Relaxed structures: Fe3GaSi2

Biaxial strain was applied to Fe3GaSi2 in the (0001) plane. Positive strain is tensile. Indices refer to the conventional cell of the ordered crystal (P6/mmm). The atoms and the rest of the lattice relaxed, so that the only stress is the imposed one.

Fe3GaSi2 (P6/mmm), spin-polarized, relaxed in HSE03:
{"group": "P6/mmm", "cell": {"a": 4.98, "c": 3.945}, "sites": [["Fe", "3f", 0, 0.5, 0], ["Ga", "1a", 0, 0, 0], ["Si", "2d", "1/3", "2/3", 0.5]]}

Fe3GaSi2 (P6/mmm), -1.6% biaxial strain in the (0001) plane, spin-polarized, relaxed in r2SCAN:
{"group": "P6/mmm", "cell": {"a": 4.837, "c": 3.895}, "sites": [["Fe", "3f", 0, 0.5, 0], ["Ga", "1a", 0, 0, 0], ["Si", "2d", "1/3", "2/3", 0.5]]}

Fe3GaSi2 (P6/mmm), -1.6% biaxial strain in the (0001) plane, spin-polarized, relaxed in PBEsol:
{"group": "P6/mmm", "cell": {"a": 4.81, "c": 3.817}, "sites": [["Fe", "3f", 0, 0.5, 0], ["Ga", "1a", 0, 0, 0], ["Si", "2d", "1/3", "2/3", 0.5]]}

Fe3GaSi2 (P6/mmm), -1.6% biaxial strain in the (0001) plane, spin-polarized, relaxed in HSE03:
{"group": "P6/mmm", "cell": {"a": 4.9, "c": 3.96}, "sites": [["Fe", "3f", 0, 0.5, 0], ["Ga", "1a", 0, 0, 0], ["Si", "2d", "1/3", "2/3", 0.5]]}

Fe3GaSi2 (P6/mmm), -1.6% biaxial strain in the (0001) plane, spin-polarized, relaxed in HSE06:
{"group": "P6/mmm", "cell": {"a": 4.895, "c": 3.958}, "sites": [["Fe", "3f", 0, 0.5, 0], ["Ga", "1a", 0, 0, 0], ["Si", "2d", "1/3", "2/3", 0.5]]}

Fe3GaSi2 (P6/mmm), -0.8% biaxial strain in the (0001) plane, spin-polarized, relaxed in r2SCAN:
{"group": "P6/mmm", "cell": {"a": 4.876, "c": 3.883}, "sites": [["Fe", "3f", 0, 0.5, 0], ["Ga", "1a", 0, 0, 0], ["Si", "2d", "1/3", "2/3", 0.5]]}

Fe3GaSi2 (P6/mmm), -0.8% biaxial strain in the (0001) plane, spin-polarized, relaxed in PBEsol:
{"group": "P6/mmm", "cell": {"a": 4.849, "c": 3.802}, "sites": [["Fe", "3f", 0, 0.5, 0], ["Ga", "1a", 0, 0, 0], ["Si", "2d", "1/3", "2/3", 0.5]]}

Fe3GaSi2 (P6/mmm), -0.8% biaxial strain in the (0001) plane, spin-polarized, relaxed in HSE03:
{"group": "P6/mmm", "cell": {"a": 4.94, "c": 3.953}, "sites": [["Fe", "3f", 0, 0.5, 0], ["Ga", "1a", 0, 0, 0], ["Si", "2d", "1/3", "2/3", 0.5]]}

Fe3GaSi2 (P6/mmm), -0.8% biaxial strain in the (0001) plane, spin-polarized, relaxed in HSE06:
{"group": "P6/mmm", "cell": {"a": 4.935, "c": 3.951}, "sites": [["Fe", "3f", 0, 0.5, 0], ["Ga", "1a", 0, 0, 0], ["Si", "2d", "1/3", "2/3", 0.5]]}

Fe3GaSi2 (P6/mmm), +0.8% biaxial strain in the (0001) plane, spin-polarized, relaxed in r2SCAN:
{"group": "P6/mmm", "cell": {"a": 4.955, "c": 3.856}, "sites": [["Fe", "3f", 0, 0.5, 0], ["Ga", "1a", 0, 0, 0], ["Si", "2d", "1/3", "2/3", 0.5]]}

Fe3GaSi2 (P6/mmm), +0.8% biaxial strain in the (0001) plane, spin-polarized, relaxed in PBEsol:
{"group": "P6/mmm", "cell": {"a": 4.927, "c": 3.772}, "sites": [["Fe", "3f", 0, 0.5, 0], ["Ga", "1a", 0, 0, 0], ["Si", "2d", "1/3", "2/3", 0.5]]}

Fe3GaSi2 (P6/mmm), +0.8% biaxial strain in the (0001) plane, spin-polarized, relaxed in HSE03:
{"group": "P6/mmm", "cell": {"a": 5.019, "c": 3.938}, "sites": [["Fe", "3f", 0, 0.5, 0], ["Ga", "1a", 0, 0, 0], ["Si", "2d", "1/3", "2/3", 0.5]]}

Fe3GaSi2 (P6/mmm), +0.8% biaxial strain in the (0001) plane, spin-polarized, relaxed in HSE06:
{"group": "P6/mmm", "cell": {"a": 5.015, "c": 3.936}, "sites": [["Fe", "3f", 0, 0.5, 0], ["Ga", "1a", 0, 0, 0], ["Si", "2d", "1/3", "2/3", 0.5]]}

Fe3GaSi2 (P6/mmm), +1.6% biaxial strain in the (0001) plane, spin-polarized, relaxed in r2SCAN:
{"group": "P6/mmm", "cell": {"a": 4.994, "c": 3.842}, "sites": [["Fe", "3f", 0, 0.5, 0], ["Ga", "1a", 0, 0, 0], ["Si", "2d", "1/3", "2/3", 0.5]]}

Fe3GaSi2 (P6/mmm), +1.6% biaxial strain in the (0001) plane, spin-polarized, relaxed in PBEsol:
{"group": "P6/mmm", "cell": {"a": 4.967, "c": 3.756}, "sites": [["Fe", "3f", 0, 0.5, 0], ["Ga", "1a", 0, 0, 0], ["Si", "2d", "1/3", "2/3", 0.5]]}

Fe3GaSi2 (P6/mmm), +1.6% biaxial strain in the (0001) plane, spin-polarized, relaxed in HSE03:
{"group": "P6/mmm", "cell": {"a": 5.059, "c": 3.93}, "sites": [["Fe", "3f", 0, 0.5, 0], ["Ga", "1a", 0, 0, 0], ["Si", "2d", "1/3", "2/3", 0.5]]}

Fe3GaSi2 (P6/mmm), +1.6% biaxial strain in the (0001) plane, spin-polarized, relaxed in HSE06:
{"group": "P6/mmm", "cell": {"a": 5.054, "c": 3.93}, "sites": [["Fe", "3f", 0, 0.5, 0], ["Ga", "1a", 0, 0, 0], ["Si", "2d", "1/3", "2/3", 0.5]]}

Fe3GaSi2 (P6/mmm), +1.6% biaxial strain in the (0001) plane, other dimensions held, spin-polarized, relaxed in r2SCAN:
{"group": "P6/mmm", "cell": {"a": 4.994, "c": 3.87}, "sites": [["Fe", "3f", 0, 0.5, 0], ["Ga", "1a", 0, 0, 0], ["Si", "2d", "1/3", "2/3", 0.5]]}

Fe3GaSi2 (P6/mmm), +1.6% biaxial strain in the (0001) plane, other dimensions held, spin-polarized, relaxed in PBEsol:
{"group": "P6/mmm", "cell": {"a": 4.967, "c": 3.787}, "sites": [["Fe", "3f", 0, 0.5, 0], ["Ga", "1a", 0, 0, 0], ["Si", "2d", "1/3", "2/3", 0.5]]}

Fe3GaSi2 (P6/mmm), +1.6% biaxial strain in the (0001) plane, other dimensions held, spin-polarized, relaxed in HSE03:
{"group": "P6/mmm", "cell": {"a": 5.059, "c": 3.945}, "sites": [["Fe", "3f", 0, 0.5, 0], ["Ga", "1a", 0, 0, 0], ["Si", "2d", "1/3", "2/3", 0.5]]}

Fe3GaSi2 (P6/mmm), +1.6% biaxial strain in the (0001) plane, other dimensions held, spin-polarized, relaxed in HSE06:
{"group": "P6/mmm", "cell": {"a": 5.054, "c": 3.944}, "sites": [["Fe", "3f", 0, 0.5, 0], ["Ga", "1a", 0, 0, 0], ["Si", "2d", "1/3", "2/3", 0.5]]}
